Relaxed crystal structures

SrNiSn2 (Cmcm), relaxed in r2SCAN:
{"group": "Cmcm", "cell": {"a": 4.618, "b": 18.566, "c": 4.544}, "sites": [["Sr", "4c", 0, 0.1092, 0.25], ["Ni", "4c", 0, 0.3174, 0.25], ["Sn", "4c", 0, 0.4528, 0.25], ["Sn", "4c", 0, 0.7485, 0.25]]}

YMg2Ni (Cmcm), relaxed in r2SCAN:
{"group": "Cmcm", "cell": {"a": 3.654, "b": 24.67, "c": 3.847}, "sites": [["Y", "4c", 0, 0.0639, 0.25], ["Ni", "4c", 0, 0.47, 0.25], ["Mg", "4c", 0, 0.3526, 0.25], ["Mg", "4c", 0, 0.2144, 0.25]]}

Ca2NiCd (Cmcm), relaxed in r2SCAN:
{"group": "Cmcm", "cell": {"a": 3.989, "b": 27.002, "c": 3.876}, "sites": [["Ca", "4c", 0, 0.0573, 0.25], ["Ni", "4c", 0, 0.4779, 0.25], ["Cd", "4c", 0, 0.3761, 0.25], ["Ca", "4c", 0, 0.1956, 0.25]]}

CaNiGa2 (Cmcm), relaxed in r2SCAN:
{"group": "Cmcm", "cell": {"a": 4.198, "b": 16.806, "c": 4.231}, "sites": [["Ca", "4c", 0, 0.1081, 0.25], ["Ni", "4c", 0, 0.3185, 0.25], ["Ga", "4c", 0, 0.4576, 0.25], ["Ga", "4c", 0, 0.7495, 0.25]]}

BaNiIn2 (Cmcm), relaxed in r2SCAN:
{"group": "Cmcm", "cell": {"a": 4.816, "b": 18.411, "c": 4.842}, "sites": [["Ba", "4c", 0, 0.1085, 0.25], ["Ni", "4c", 0, 0.3102, 0.25], ["In", "4c", 0, 0.4503, 0.25], ["In", "4c", 0, 0.7516, 0.25]]}

CaNiGaGe (Cmcm), relaxed in r2SCAN:
{"group": "Cmcm", "cell": {"a": 4.271, "b": 16.921, "c": 4.072}, "sites": [["Ca", "4c", 0, 0.1057, 0.25], ["Ni", "4c", 0, 0.3217, 0.25], ["Ge", "4c", 0, 0.4561, 0.25], ["Ga", "4c", 0, 0.7513, 0.25]]}

Li2LuNi (Cmcm), relaxed in PBEsol:
{"group": "Cmcm", "cell": {"a": 3.529, "b": 22.943, "c": 3.844}, "sites": [["Lu", "4c", 0, 0.0644, 0.25], ["Ni", "4c", 0, 0.4689, 0.25], ["Li", "4c", 0, 0.3508, 0.25], ["Li", "4c", 0, 0.2165, 0.25]]}

CaNiZnSi (Cmcm), relaxed in PBEsol:
{"group": "Cmcm", "cell": {"a": 3.981, "b": 17.081, "c": 4.056}, "sites": [["Ca", "4c", 0, 0.1145, 0.25], ["Si", "4c", 0, 0.3145, 0.25], ["Zn", "4c", 0, 0.4601, 0.25], ["Ni", "4c", 0, 0.7494, 0.25]]}

SrNiZnSi (Cmcm), relaxed in r2SCAN:
{"group": "Cmcm", "cell": {"a": 4.162, "b": 17.625, "c": 4.203}, "sites": [["Sr", "4c", 0, 0.1132, 0.25], ["Si", "4c", 0, 0.3091, 0.25], ["Zn", "4c", 0, 0.4604, 0.25], ["Ni", "4c", 0, 0.7497, 0.25]]}

CaNiZnSi (Cmcm), relaxed in r2SCAN:
{"group": "Cmcm", "cell": {"a": 4.024, "b": 17.092, "c": 4.088}, "sites": [["Ca", "4c", 0, 0.1142, 0.25], ["Si", "4c", 0, 0.3137, 0.25], ["Zn", "4c", 0, 0.4603, 0.25], ["Ni", "4c", 0, 0.7497, 0.25]]}
